Relaxed structures from a DFT study of Sn on Al's site in GaAl7N8 (Cm)

They can include metastable forms and reference structures, such as a clean host or a free molecule. Learned potentials proposed many of the starting structures, and made any amorphous part.

A periodic cell (Al27Ga4N32Sn, charge -3), relaxed in r2SCAN:
64
Lattice="-5.0094 -6.2314 -5.3961 5.0094 -6.2314 5.3961 -5.0098 -6.2314 5.3975" pbc="T T T"
Al -5.036 -7.698 -2.737
N -4.396 -9.321 -1.903
Al -2.511 -9.357 -1.827
Al -2.383 -6.243 -1.784
Al -2.309 -3.086 -1.787
N -4.208 -6.44 -1.636
Ga -4.996 -9.295 -0.07
N -1.901 -9.389 -0.003
N -6.91 -9.3 -0.048
Al -4.976 -6.248 0.017
Al 0.028 -3.101 0.037
N -1.928 -6.252 0.062
Ga -0.01 -6.246 0.053
N -1.844 -3.153 0.074
Ga -0.072 -12.402 0.21
Al -2.621 -10.978 0.847
N -4.531 -10.933 0.758
Al -7.338 -10.892 0.899
Al -2.489 -7.825 0.925
N 0.626 -7.828 0.929
Al -2.507 -4.688 0.92
N 0.637 -4.65 0.917
N 0.662 -1.615 0.926
N -4.363 -7.774 0.959
Sn -0.264 -11.096 2.625
N -6.895 -14.057 2.689
Al -5.035 -14.071 2.683
N -1.958 -14.072 2.693
N -6.778 -10.915 2.715
Al -4.768 -10.919 2.691
N -2.811 -10.946 2.671
N -1.896 -7.817 2.72
Al 0.03 -7.808 2.718
Al -4.987 -7.745 2.73
N -1.913 -4.693 2.713
Al -0.014 -4.646 2.682
Al 2.451 -6.28 3.531
N 0.56 -6.185 3.523
N -4.433 -15.6 3.567
Al -2.537 -15.608 3.592
N -4.516 -12.599 3.639
Al -2.626 -12.533 3.577
Al -2.549 -9.389 3.593
Al -2.518 -6.25 3.625
N -4.401 -6.217 3.613
N -4.503 -9.253 3.663
N 0.952 -8.972 3.742
Ga 0.01 -9.387 5.297
Al 0.007 -6.276 5.331
N 2.939 -6.291 5.31
Al -4.972 -15.571 5.374
N -1.901 -12.473 5.359
N -1.958 -9.358 5.394
N -1.875 -6.277 5.387
N -4.136 -16.996 6.116
Al -2.489 -14.032 6.281
Al -2.488 -10.916 6.278
N 0.613 -10.947 6.335
Al -2.489 -7.8 6.301
N 0.579 -7.766 6.334
Al 2.457 -7.828 6.271
N -1.829 -13.98 8.018
N -1.908 -10.924 8.079
Al -0.008 -10.935 8.117

A periodic cell (Al27Ga4N32Sn, charge -3, atomic moments summing to 1 μB), relaxed in r2SCAN:
64
Lattice="-5.0094 -6.2314 -5.3961 5.0094 -6.2314 5.3961 -5.0098 -6.2314 5.3975" pbc="T T T"
Al -5.009 -7.732 -2.696
N -4.399 -9.361 -1.906
Al -2.514 -9.341 -1.84
Al -2.366 -6.258 -1.788
Al -2.314 -3.113 -1.785
N -4.157 -6.494 -1.647
Ga -4.998 -9.304 -0.068
Al 0.004 -9.388 0.039
N -6.919 -9.31 -0.026
N -1.936 -9.35 -0.04
Ga 0.007 -6.264 0.045
Al -4.989 -6.22 -0.038
Ga -0.01 -12.432 0.05
N -1.91 -6.233 0.062
N -1.86 -3.134 0.074
Al 0.012 -3.099 0.053
N -4.518 -10.944 0.75
Al -7.342 -10.919 0.894
Al -2.597 -10.912 0.868
N -4.392 -7.763 0.941
Al -2.514 -7.801 0.904
N 0.631 -7.848 0.929
Al -2.501 -4.681 0.924
N 0.63 -4.652 0.923
N 0.628 -1.579 0.933
N -6.87 -14.062 2.662
Al -5.01 -14.073 2.692
N -1.928 -14.046 2.709
N -6.774 -10.923 2.707
Al -4.772 -10.921 2.691
N -2.844 -10.9 2.684
Sn -0.294 -10.899 2.688
Al -0.003 -7.877 2.695
Al -5.007 -7.75 2.702
N -1.931 -7.787 2.71
N -1.906 -4.678 2.721
Al -0.009 -4.686 2.691
N 0.575 -6.246 3.53
N -4.432 -15.604 3.593
Al -2.536 -15.592 3.608
N -4.487 -12.596 3.634
Al -2.567 -12.476 3.59
Al -2.603 -9.338 3.596
Al 2.47 -6.261 3.555
N -4.396 -6.223 3.561
Al -2.512 -6.234 3.61
N -4.537 -9.235 3.676
N 0.898 -9.12 3.698
Ga 0.002 -9.394 5.334
Al 0.01 -6.286 5.334
N -1.917 -12.479 5.397
N -1.98 -9.346 5.396
N -1.865 -6.292 5.372
N 3.013 -6.251 5.354
N -4.138 -17.11 6.074
Al -2.496 -14.034 6.299
Al -2.495 -10.917 6.283
N 0.62 -10.947 6.342
Al -2.501 -7.789 6.301
N 0.611 -7.773 6.326
Al 2.491 -7.804 6.3
N -1.855 -13.988 8.056
N -1.906 -10.92 8.084
Al -0.007 -10.919 8.109

A periodic cell (Al27Ga4N32Sn, charge -2, atomic moments summing to 0.5 μB), relaxed in r2SCAN:
64
Lattice="-5.0094 -6.2314 -5.3961 5.0094 -6.2314 5.3961 -5.0098 -6.2314 5.3975" pbc="T T T"
Al -4.99 -7.754 -2.707
N -4.37 -9.342 -1.892
Al -2.483 -9.339 -1.828
Al -2.349 -6.243 -1.798
Al -2.326 -3.095 -1.812
N -4.178 -6.453 -1.671
Ga -4.996 -9.293 -0.063
Ga 0.001 -12.403 0.045
N -1.886 -9.356 -0.014
N -6.919 -9.29 -0.04
Al -4.976 -6.217 -0.014
N -1.915 -6.227 0.049
Ga 0.005 -6.234 0.028
N -1.874 -3.112 0.045
Al 0.006 -3.077 0.037
N -4.509 -10.927 0.753
Al -7.354 -10.889 0.884
Al -2.599 -10.915 0.863
N -4.37 -7.754 0.939
Al -2.486 -7.8 0.908
N 0.629 -7.824 0.914
Al -2.493 -4.664 0.909
N 0.635 -4.629 0.91
N 0.632 -1.559 0.925
Al -5.006 -14.053 2.66
N -6.87 -14.049 2.666
N -1.904 -14.009 2.697
N -6.781 -10.907 2.695
Al -4.761 -10.895 2.68
N -2.798 -10.878 2.68
N -1.879 -7.809 2.708
Al 0.039 -7.784 2.69
Al -5.005 -7.732 2.699
N -1.886 -4.666 2.704
Al 0.011 -4.657 2.683
Sn -0.146 -11.003 2.754
N 0.598 -6.207 3.539
N -4.404 -15.581 3.554
Al -2.509 -15.57 3.583
N -4.491 -12.574 3.612
Al -2.593 -12.466 3.59
Al -2.613 -9.325 3.612
N 0.852 -9.149 3.602
N -4.375 -6.205 3.558
Al -2.489 -6.23 3.595
Al 2.495 -6.23 3.552
N -4.531 -9.219 3.663
Ga 0.004 -9.379 5.307
Al 0.005 -6.259 5.334
N 3.03 -6.23 5.348
Al -4.963 -15.571 5.36
N -1.902 -12.459 5.378
N -1.972 -9.326 5.391
N -1.876 -6.263 5.369
N -4.176 -17.044 6.12
Al -2.491 -14.01 6.284
Al -2.484 -10.895 6.275
N 0.633 -10.93 6.322
Al -2.497 -7.774 6.297
N 0.618 -7.761 6.292
Al 2.503 -7.78 6.286
N -1.858 -13.967 8.046
N -1.885 -10.902 8.075
Al 0.014 -10.903 8.088

A periodic cell (Al27Ga4N32Sn, atomic moments summing to 0.7 μB), relaxed in r2SCAN:
64
Lattice="-5.0094 -6.2314 -5.3961 5.0094 -6.2314 5.3961 -5.0098 -6.2314 5.3975" pbc="T T T"
Al -4.991 -7.838 -2.698
N -4.37 -9.381 -1.856
Al -2.48 -9.351 -1.828
Al -2.414 -6.274 -1.79
Al -2.409 -3.088 -1.793
N -4.264 -6.453 -1.689
N -6.952 -9.328 -0.023
Ga -5.013 -9.331 -0.032
N -1.898 -9.349 -0.019
Al -4.987 -6.263 0.025
N -1.924 -6.232 0.024
Ga 0.007 -6.229 0.011
N -1.883 -3.112 0.022
Al 0.007 -3.111 0.018
Al -2.587 -10.895 0.839
N 0.696 -10.865 0.758
Al -7.445 -10.906 0.872
N -4.465 -10.935 0.874
N -4.382 -7.784 0.94
Al -2.494 -7.798 0.901
N 0.62 -7.826 0.914
Al -2.495 -4.669 0.9
N 0.632 -4.64 0.914
N 0.619 -1.577 0.917
N -6.875 -14.043 2.67
Al -4.998 -14.027 2.678
N -1.887 -14.011 2.695
N -6.904 -10.912 2.698
Al -4.974 -10.905 2.69
N -2.242 -10.878 2.664
Sn -0.03 -10.933 2.738
Al -5.01 -7.776 2.693
N -1.89 -7.797 2.698
Al 0.011 -7.747 2.69
N -1.892 -4.666 2.693
Al 0.006 -4.674 2.686
N -4.373 -6.232 3.53
N -4.403 -15.572 3.56
Al -2.505 -15.574 3.578
N -4.432 -12.485 3.568
Al -2.549 -12.478 3.595
N -4.479 -9.32 3.613
Al -2.59 -9.308 3.598
N 0.733 -9.178 3.629
Al -2.483 -6.227 3.582
N 0.601 -6.208 3.576
Al 2.501 -6.226 3.567
Al -4.996 -15.558 5.347
N -1.895 -12.465 5.379
N -1.957 -9.342 5.375
Ga 0.001 -9.33 5.407
Ga -5.012 -6.241 5.353
N -1.892 -6.248 5.377
Al 0 -6.243 5.367
N 3.052 -6.221 5.375
Al -2.496 -14.017 6.29
Al -2.487 -10.907 6.284
N 0.62 -10.937 6.301
Al -2.497 -7.784 6.291
Al 2.515 -7.781 6.294
N 0.627 -7.741 6.314
N -1.88 -13.996 8.073
N -1.881 -10.909 8.077
Al 0.014 -10.905 8.081

A periodic cell (Al55Ga8N64Sn, charge +1), relaxed in r2SCAN:
128
Lattice="-10.0192 -6.2314 0.0014 10.0192 -6.2314 -0.0014 -0.0004 -6.2314 10.7936" pbc="T T T"
N -1.97 -6.23 0.001
Al 5.015 -6.223 0
N -1.913 -3.116 0.005
Al -0.003 -3.12 -0.001
Al -2.513 -10.901 0.909
N 0.477 -10.872 0.925
Sn 2.521 -10.91 0.905
Al -7.517 -7.849 0.913
N -4.39 -7.769 0.933
Al -2.503 -7.794 0.916
N 0.613 -7.825 0.922
Al 7.516 -7.791 0.915
Al 2.501 -7.726 0.911
N 5.628 -7.746 0.931
N -4.43 -4.706 0.925
Al -2.507 -4.67 0.91
Al 2.501 -4.678 0.91
N 5.62 -4.706 0.927
N 0.605 -4.641 0.925
N 0.614 -1.587 0.923
Al -0.001 -14.022 2.707
N -1.926 -10.902 2.711
Al -0.053 -10.903 2.745
N -6.911 -7.78 2.701
Al -5.004 -7.791 2.708
N -1.894 -7.798 2.705
Al 0.001 -7.792 2.706
N 3.107 -7.792 2.7
Al 5.013 -7.786 2.707
N 8.124 -7.788 2.704
Al -4.944 -4.676 2.742
N -1.908 -4.67 2.701
Al -0.003 -4.671 2.705
N 3.107 -4.678 2.702
Al 5.008 -4.676 2.704
N 3.164 -10.91 2.836
Al -2.505 -12.467 3.605
N 0.595 -12.457 3.597
Al 2.491 -12.496 3.645
Al -7.5 -9.353 3.603
N 0.628 -9.354 3.56
N -4.426 -9.347 3.601
Al -2.527 -9.343 3.602
Al 2.516 -9.315 3.649
N 5.614 -9.337 3.606
Al 7.516 -9.341 3.6
N -4.371 -6.243 3.571
Al -2.476 -6.238 3.605
N 0.589 -6.232 3.598
Al 2.493 -6.226 3.597
N 5.624 -6.233 3.563
N 0.623 -3.114 3.562
N -1.905 -12.464 5.401
Al -0.002 -12.462 5.406
N 3.059 -12.468 5.415
N -6.914 -9.348 5.402
Al -5.007 -9.347 5.401
N -1.959 -9.346 5.397
Ga -0.01 -9.347 5.406
N 3.114 -9.343 5.418
Al 5.022 -9.345 5.407
N 8.066 -9.348 5.397
Ga 10.016 -9.348 5.399
Ga -5.006 -6.234 5.408
N -1.898 -6.231 5.403
Al 0.005 -6.23 5.402
N 3.05 -6.231 5.396
Ga 5.004 -6.231 5.399
Al -2.5 -14.019 6.305
N 0.614 -13.987 6.321
Al 2.505 -14.026 6.302
Al -7.512 -10.902 6.301
N -4.397 -10.873 6.32
Al -2.503 -10.908 6.303
N 0.617 -10.937 6.318
Al 2.51 -10.902 6.311
N 5.625 -10.873 6.322
Al 7.519 -10.908 6.303
N -4.392 -7.824 6.321
Al -2.501 -7.784 6.305
N 0.615 -7.757 6.321
Al 2.507 -7.792 6.302
N 5.627 -7.819 6.319
N 0.616 -4.705 6.325
N -1.896 -14.02 8.098
Al -0.002 -14.015 8.095
N 3.115 -14.012 8.084
N -6.905 -10.902 8.106
Al -4.997 -10.904 8.095
N -1.892 -10.909 8.095
Al 0.005 -10.907 8.096
N 3.109 -10.902 8.098
Al 5.007 -10.904 8.098
N 8.119 -10.909 8.1
Al 10.014 -10.906 8.095
Al -5.004 -7.785 8.092
N -1.895 -7.782 8.099
Al 0 -7.79 8.095
N 3.115 -7.808 8.084
Al 5.016 -7.797 8.091
Al 2.492 -15.553 8.935
Al -7.499 -12.49 8.939
N -4.372 -9.345 8.946
Al -2.5 -15.579 8.987
N 0.595 -15.579 8.998
N -4.406 -12.466 8.982
Al -2.503 -12.463 8.982
N 0.624 -12.464 8.96
Al 2.522 -12.457 8.991
N 5.596 -12.463 8.994
Al 7.495 -12.463 8.982
Al 2.495 -9.355 8.987
Al -2.476 -9.347 8.985
N 0.59 -9.346 8.996
N 5.628 -9.348 8.957
N 0.63 -6.23 8.961
N 3.104 -15.46 10.723
N -6.862 -12.583 10.73
N -1.927 -15.574 10.793
Al -0.048 -15.543 10.774
Al -4.943 -12.496 10.777
Ga -0.012 -12.457 10.79
N 8.04 -12.467 10.788
N 3.108 -12.444 10.792
N 3.054 -9.368 10.786
Ga 5.008 -9.356 10.791
Ga -4.946 -9.314 10.774
Ga -0.055 -6.271 10.768

A periodic cell (Al55Ga8N64Sn, charge -1), relaxed in r2SCAN:
128
Lattice="-10.0192 -6.2314 0.0014 10.0192 -6.2314 -0.0014 -0.0004 -6.2314 10.7936" pbc="T T T"
Ga -4.951 -9.36 0.014
N 3.143 -6.22 0.002
Al 5.076 -6.22 0.011
N -1.876 -3.125 0.002
Al 0.03 -3.116 0.001
Sn 2.382 -10.963 0.945
Al -2.28 -10.89 0.901
N -0.293 -10.864 0.901
Al -7.474 -7.812 0.888
Al -2.512 -7.759 0.912
N 0.63 -7.839 0.905
Al 2.535 -7.771 0.894
N 5.633 -7.766 0.946
Al 7.51 -7.812 0.909
N -4.361 -4.71 0.928
Al -2.468 -4.664 0.907
Al 2.543 -4.682 0.906
N 5.706 -4.704 0.923
N 0.642 -4.644 0.922
N 0.64 -1.585 0.909
N -4.379 -7.752 0.951
Al -4.949 -10.906 2.687
Al -0.116 -10.906 2.723
Al -9.99 -7.776 2.691
N -6.901 -7.774 2.702
Al -5.001 -7.774 2.709
N -1.87 -7.802 2.702
Al 0.028 -7.811 2.69
N 3.114 -7.798 2.703
Al 5.016 -7.802 2.707
N 8.148 -7.782 2.699
Al -4.902 -4.676 2.74
N -1.869 -4.668 2.705
Al 0.032 -4.673 2.698
N 3.144 -4.678 2.699
N -2.012 -10.899 2.838
N 3.288 -10.906 2.919
Al -2.521 -12.477 3.625
Al 2.511 -12.457 3.618
N 0.601 -12.448 3.595
N 0.641 -9.371 3.55
Al 2.543 -9.352 3.627
Al -7.47 -9.348 3.592
N -4.44 -9.327 3.613
Al -2.545 -9.33 3.623
N 5.664 -9.328 3.611
Al 7.551 -9.334 3.596
N -4.321 -6.251 3.576
N 5.611 -6.252 3.573
Al -2.441 -6.242 3.602
N 0.613 -6.238 3.592
Al 2.523 -6.23 3.587
N 0.647 -3.112 3.556
N -1.896 -12.471 5.413
Al 0.008 -12.463 5.394
N 3.064 -12.477 5.417
N -6.908 -9.351 5.403
Ga -10.003 -9.348 5.395
Al -5.004 -9.344 5.404
N -1.95 -9.334 5.41
Ga 0.001 -9.348 5.387
N 3.122 -9.337 5.421
Al 5.03 -9.347 5.393
N 8.086 -9.348 5.398
Ga -5.002 -6.233 5.39
N -1.876 -6.23 5.405
Al 0.027 -6.233 5.397
N 3.055 -6.23 5.396
Ga 5.008 -6.233 5.402
Al -2.491 -14.017 6.301
N 0.626 -13.988 6.315
Al 2.515 -14.028 6.304
Al -7.502 -10.903 6.308
N -4.384 -10.871 6.318
Al -2.487 -10.906 6.302
N 0.626 -10.937 6.312
Al 2.52 -10.904 6.301
N 5.636 -10.874 6.311
Al 7.531 -10.908 6.298
N -4.385 -7.82 6.322
Al -2.491 -7.782 6.306
N 0.625 -7.76 6.314
Al 2.514 -7.793 6.298
N 5.636 -7.822 6.318
N 0.625 -4.706 6.327
Al 0.001 -17.14 8.109
Al -5.005 -14.014 8.093
N -1.878 -14.012 8.074
Al 0.016 -14.022 8.092
N 3.117 -14.028 8.083
N -6.888 -10.904 8.098
Al -4.98 -10.904 8.1
N -1.864 -10.904 8.09
Al 0.031 -10.905 8.094
N 3.11 -10.906 8.091
Al 5.003 -10.905 8.084
N 8.118 -10.907 8.095
Al -5.005 -7.799 8.096
N -1.878 -7.785 8.082
Al 0.019 -7.786 8.095
N 3.119 -7.802 8.07
N -4.342 -9.348 8.942
N 5.606 -9.346 8.93
Al -2.529 -15.556 8.956
N 0.598 -15.58 9
Al 2.506 -15.572 8.977
Al -7.476 -12.485 8.971
N -4.36 -12.461 8.968
Al -2.47 -12.461 8.977
N 0.645 -12.467 8.954
Al 2.548 -12.467 8.998
N 5.581 -12.464 8.969
Al 7.478 -12.477 8.963
Al -2.452 -9.343 8.988
N 0.616 -9.345 8.992
Al 2.527 -9.349 8.992
N 0.641 -6.232 8.961
N 3.164 -15.467 10.716
N -2.024 -15.448 10.713
N -6.754 -12.634 10.679
N 7.962 -12.56 10.726
Al -0.134 -15.537 10.761
Al -4.92 -12.485 10.775
Ga 0.017 -12.464 10.792
Ga 9.923 -12.495 10.769
N -1.936 -12.442 10.79
N 3.088 -9.375 10.789
Ga -4.949 -9.341 10.785

A periodic cell (Al27Ga4N32Sn, charge +1), relaxed in HSE06:
64
Lattice="-5.0094 -6.2314 -5.3961 5.0094 -6.2314 5.3961 -5.0098 -6.2314 5.3975" pbc="T T T"
Al -5.005 -7.782 -2.699
N -4.378 -9.342 -1.855
Al -2.487 -9.35 -1.815
Al -2.517 -6.26 -1.751
N -4.415 -6.224 -1.797
N -6.915 -9.245 -0.059
Ga -4.952 -9.316 -0.021
N -1.934 -9.344 -0.006
Al -0.045 -9.317 -0.017
Al -5.002 -6.222 0.012
N -1.948 -6.237 0.026
Ga -0.001 -6.229 0.007
N -1.897 -3.107 0.027
Al 0.008 -3.115 0.011
Sn -7.498 -10.908 0.914
N -4.433 -10.934 0.919
Al -2.514 -10.899 0.903
N 0.491 -10.877 0.919
Al -2.502 -7.795 0.913
N 0.618 -7.829 0.916
N -4.39 -7.748 0.928
Al -2.495 -4.668 0.914
N 0.615 -4.643 0.921
N 0.617 -1.576 0.917
N -6.909 -14.007 2.7
Al -5.006 -14.016 2.702
N -1.891 -14.006 2.692
Al -4.949 -10.905 2.737
N -1.932 -10.9 2.704
Al -0.048 -10.903 2.737
Al -5.007 -7.79 2.702
N -1.891 -7.81 2.693
Al 0.007 -7.798 2.696
N -1.901 -4.669 2.716
Al 0.004 -4.672 2.698
N -6.862 -10.909 2.829
Al -2.515 -15.552 3.547
Al -2.49 -6.256 3.549
N -4.416 -15.578 3.602
N -4.379 -12.474 3.573
Al -2.488 -12.466 3.605
N 0.625 -9.355 3.562
N -4.411 -9.334 3.609
Al -2.514 -9.343 3.601
Al 2.518 -9.317 3.647
N -4.385 -6.231 3.565
N 0.6 -6.235 3.578
Al 2.495 -6.226 3.576
N -1.859 -6.332 5.341
N -1.896 -12.445 5.4
N -1.949 -9.362 5.395
Ga -0.002 -9.354 5.405
Al 0.061 -6.259 5.378
Ga 4.953 -6.266 5.371
N 3.02 -6.232 5.386
Al -2.503 -13.966 6.305
Al -2.5 -10.908 6.303
N 0.623 -10.933 6.322
Al -2.503 -7.836 6.306
N 0.618 -7.771 6.323
Al 2.505 -7.79 6.309
N -1.9 -14.025 8.096
N -1.894 -10.908 8.095
Al 0.004 -10.905 8.097

A periodic cell (Al27Ga4N32Sn, charge -1), relaxed in HSE06:
64
Lattice="-5.0094 -6.2314 -5.3961 5.0094 -6.2314 5.3961 -5.0098 -6.2314 5.3975" pbc="T T T"
Al -4.995 -7.768 -2.707
N -4.388 -9.342 -1.888
Al -2.513 -9.318 -1.854
Al -7.498 -9.331 -1.809
N -4.41 -6.213 -1.793
Al -2.486 -6.216 -1.777
Al -2.453 -3.119 -1.765
N -6.823 -9.245 -0.07
N -2.031 -9.213 -0.088
Ga -4.895 -9.349 -0.007
Al -0.135 -9.312 -0.027
N -1.949 -6.214 0.029
Ga -0.004 -6.239 0.005
N -1.889 -3.118 0.038
Sn -7.594 -10.958 0.938
N -4.299 -10.933 0.92
Al -2.275 -10.888 0.902
N -0.312 -10.863 0.907
Al -2.53 -7.757 0.906
N 0.626 -7.85 0.904
N -4.4 -7.729 0.941
Al -2.497 -4.664 0.916
N 0.622 -4.644 0.909
N 0.63 -1.565 0.909
N -6.901 -13.986 2.681
Al -5.003 -14.023 2.704
N -1.882 -14.006 2.696
Al -4.861 -10.903 2.723
Al -0.113 -10.904 2.726
Al -5.001 -7.781 2.709
N -1.882 -7.815 2.677
Al 0.016 -7.813 2.685
N -1.896 -4.669 2.705
Al 0.004 -4.673 2.685
N -2.015 -10.9 2.849
N -6.718 -10.9 2.896
N 0.614 -6.236 3.532
Al 2.491 -6.247 3.547
N -4.407 -15.58 3.614
N -4.37 -12.506 3.588
Al -2.498 -12.485 3.641
N 0.64 -9.368 3.559
N -4.396 -9.3 3.625
Al -2.52 -9.321 3.636
Al -2.448 -6.255 3.581
N -4.364 -6.228 3.576
N -1.705 -6.383 5.289
N 2.944 -6.33 5.325
N -1.896 -12.462 5.431
Al 0.004 -12.456 5.408
N -1.944 -9.354 5.426
Al -4.998 -9.338 5.406
Ga 0 -9.349 5.401
Ga 4.914 -6.251 5.376
Al 0.157 -6.246 5.38
Al -2.479 -14.026 6.294
Al -2.493 -10.909 6.306
N 0.62 -10.933 6.327
Al -2.471 -7.776 6.284
N 0.634 -7.796 6.342
Al 2.502 -7.813 6.313
N -1.889 -14.038 8.086
N -1.881 -10.903 8.098
Al 0.02 -10.905 8.113

A periodic cell (Al27Ga4N32Sn, charge -3), relaxed in HSE06:
64
Lattice="-5.0094 -6.2314 -5.3961 5.0094 -6.2314 5.3961 -5.0098 -6.2314 5.3975" pbc="T T T"
Al -5.063 -7.824 -2.655
N -4.349 -9.37 -1.836
N -4.413 -6.269 -1.753
Al -2.504 -6.257 -1.757
Al -2.462 -3.175 -1.839
Al -2.483 -9.333 -1.745
Al -4.9 -12.44 0.021
Ga -5.074 -9.409 0.036
N -1.889 -9.29 -0.003
N -1.95 -6.253 0.047
Ga -0.005 -6.245 0.025
N -1.914 -3.161 -0.042
Al -0.016 -3.115 0.019
Ga -0.043 -0.088 -0.019
Sn -7.246 -10.609 0.745
Al -2.497 -7.827 0.929
Al -2.499 -4.686 0.907
N 0.646 -1.612 0.943
N -4.086 -11.085 1.007
Al -2.185 -10.987 0.968
N -0.113 -10.976 0.977
N -4.358 -7.788 0.959
N 0.611 -7.822 0.953
N 0.57 -4.626 0.955
N -1.893 -13.974 2.389
N -6.894 -14.012 2.724
Al -4.994 -14.032 2.703
Al -4.831 -10.979 2.712
Al -4.997 -7.835 2.693
N -1.885 -7.834 2.724
Al 0.006 -7.829 2.716
N -1.908 -4.66 2.719
Al -0.012 -4.663 2.743
N -6.767 -10.986 2.846
Al -0.091 -10.966 2.787
N -1.949 -10.971 2.926
Al -2.516 -15.443 3.441
Al 2.493 -6.241 3.512
N -4.414 -15.599 3.576
N -4.329 -12.556 3.637
N -4.405 -9.356 3.636
N 0.64 -9.393 3.566
N -4.365 -6.263 3.555
Al -2.468 -6.255 3.603
N 0.598 -6.248 3.564
Al -2.514 -9.382 3.656
Al -2.394 -12.684 3.762
N -1.753 -14.487 4.756
N 3.037 -6.335 5.232
N -1.802 -6.343 5.347
Al -4.964 -15.628 5.429
Al -0.063 -12.537 5.441
Ga -0.021 -9.394 5.407
N -1.956 -9.288 5.445
N -1.909 -12.212 5.582
Al 2.457 -7.804 6.137
Al -2.512 -13.869 6.261
N 0.632 -10.969 6.328
Al -2.484 -7.752 6.334
N 0.589 -7.813 6.296
Al -2.546 -10.77 6.389
N -1.893 -14.059 8.054
N -1.883 -10.871 8.144
Al 0.013 -10.926 8.104

A periodic cell (Al27Ga4N32Sn, charge -2, net moment 1 μB), relaxed in HSE06:
64
Lattice="-5.0094 -6.2314 -5.3961 5.0094 -6.2314 5.3961 -5.0098 -6.2314 5.3975" pbc="T T T"
Al -5.006 -7.776 -2.698
N -4.373 -9.345 -1.891
Al -2.499 -9.307 -1.851
Al -2.504 -6.172 -1.858
Al -7.512 -9.373 -1.753
N -4.434 -6.228 -1.773
Al -2.447 -3.112 -1.778
N -2.016 -9.209 -0.086
Ga -4.889 -9.339 -0.002
Al -0.11 -9.323 -0.039
N -6.783 -9.188 -0.048
Al -5.008 -6.229 0.023
N -1.956 -6.206 -0.011
Ga -0.014 -6.235 -0.016
N -1.888 -3.108 0.032
Sn -7.692 -11.035 0.824
N -4.281 -10.93 0.915
Al -2.27 -10.879 0.912
N -0.319 -10.858 0.915
N 0.628 -7.844 0.896
N -4.378 -7.72 0.949
Al -2.516 -7.742 0.893
Al -2.491 -4.662 0.897
N 0.622 -4.644 0.899
N 0.613 -1.576 0.907
N -6.892 -13.987 2.683
Al -5.001 -14.01 2.692
N -1.889 -14.024 2.712
Al -4.866 -10.889 2.715
Al -0.088 -10.916 2.725
Al -4.999 -7.783 2.702
N -1.88 -7.796 2.667
Al 0.014 -7.803 2.681
N -1.879 -4.665 2.68
Al 0.012 -4.669 2.677
N -6.694 -10.852 2.9
N -2.002 -10.895 2.859
N 0.635 -6.229 3.52
N -4.424 -15.562 3.589
N -4.359 -12.497 3.577
Al -2.488 -12.486 3.646
N 0.641 -9.36 3.556
N -4.375 -9.288 3.621
Al -2.503 -9.306 3.635
N -4.384 -6.234 3.556
Al -2.461 -6.22 3.597
Al 2.506 -6.237 3.551
N -1.652 -6.459 5.251
N 2.95 -6.324 5.333
N -1.898 -12.444 5.442
Al -5.001 -9.341 5.392
N -1.945 -9.347 5.433
Ga -0.002 -9.337 5.4
Al 0.179 -6.25 5.373
Ga 4.924 -6.245 5.371
Al -2.472 -14.014 6.301
Al -2.495 -10.898 6.306
N 0.623 -10.927 6.323
Al -2.478 -7.754 6.296
N 0.656 -7.796 6.34
Al 2.517 -7.814 6.326
N -1.886 -14.021 8.091
N -1.878 -10.895 8.096
Al 0.022 -10.897 8.107

A periodic cell (Al27Ga4N32Sn, net moment 1 μB), relaxed in HSE06:
64
Lattice="-5.0094 -6.2314 -5.3961 5.0094 -6.2314 5.3961 -5.0098 -6.2314 5.3975" pbc="T T T"
Al -4.998 -7.775 -2.697
N -4.393 -9.342 -1.853
Al -2.502 -9.34 -1.827
N -4.427 -6.214 -1.791
Al -2.512 -6.226 -1.79
N -6.945 -9.315 -0.021
Ga -4.986 -9.348 -0.008
N -1.967 -9.321 -0.031
Al -0.075 -9.291 -0.033
N -1.963 -6.236 0.015
Ga -0.014 -6.224 -0.001
N -1.893 -3.091 0.051
N -4.403 -10.942 0.924
Al -2.481 -10.891 0.904
N 0.317 -10.825 0.906
N -4.411 -7.756 0.923
Al -2.526 -7.791 0.89
N 0.614 -7.818 0.906
Al -2.498 -4.665 0.904
N 0.614 -4.64 0.913
N 0.612 -1.574 0.915
Sn -7.568 -11.046 0.982
N -6.898 -14.009 2.699
Al -5.001 -14.012 2.699
N -1.886 -14.014 2.716
Al -4.92 -10.892 2.748
N -1.951 -10.901 2.73
Al -0.065 -10.892 2.734
Al -5.002 -7.784 2.704
N -1.888 -7.823 2.652
Al 0.009 -7.794 2.686
N -1.898 -4.67 2.698
Al 0.004 -4.67 2.689
N -6.778 -10.853 2.939
Al -2.472 -6.267 3.523
N 0.627 -6.228 3.549
N -4.416 -15.572 3.596
Al -2.513 -15.574 3.578
N -4.367 -12.479 3.577
Al -2.487 -12.471 3.62
N -4.385 -9.31 3.616
Al -2.503 -9.33 3.609
N 0.629 -9.345 3.565
N -4.377 -6.225 3.563
Al 2.507 -6.222 3.571
Al 2.531 -9.301 3.665
N -1.756 -6.419 5.227
N -1.9 -12.464 5.415
Al 0.003 -12.457 5.409
N -1.949 -9.365 5.408
Al -5 -9.34 5.404
Ga -0.005 -9.344 5.407
Al 0.099 -6.266 5.359
N 3.01 -6.241 5.384
Ga 4.95 -6.248 5.378
Al -2.504 -14.007 6.309
Al -2.501 -10.912 6.303
N 0.619 -10.932 6.321
Al -2.494 -7.791 6.294
N 0.638 -7.775 6.331
Al 2.514 -7.787 6.33
N -1.892 -14.015 8.101
N -1.888 -10.901 8.093
Al 0.01 -10.899 8.098
